Relaxed surfaces of CaMnFeGe2 (P4/nmm)

Miller indices refer to the conventional cell with roughly a = 4.1 Å, c = 10.8 Å. A slab's termination, or an adsorbate's site, needn't be the most stable one. Unless it was free, the lattice is the bulk crystal's, which may come from another functional.

A (001) slab (4 Ca, 4 Fe, 8 Ge and 4 Mn atoms, net moment 0.4 μB), relaxed in r2SCAN with the first 10 atoms held:
20
Lattice="4.0419 0 0 0 4.0603 0 0 0 35.6399" pbc="T T F"
Ge 3.031 3.045 13.111
Fe 3.031 1.015 14.495
Fe 1.01 3.045 14.509
Ge 1.01 1.015 15.893
Ca 3.031 3.045 17.18
Ge 1.01 1.015 18.46
Mn 3.031 1.015 19.97
Mn 1.01 3.045 19.983
Ge 3.031 3.045 21.494
Ca 1.01 1.015 22.774
Ge 1.01 1.015 7.692
Mn 3.031 1.015 9.053
Mn 1.01 3.045 9.062
Ge 3.031 3.045 10.545
Ca 1.01 1.015 11.8
Ge 3.031 3.045 24.056
Fe 3.031 1.015 25.444
Fe 1.01 3.045 25.493
Ge 1.01 1.015 26.982
Ca 3.031 3.045 27.927
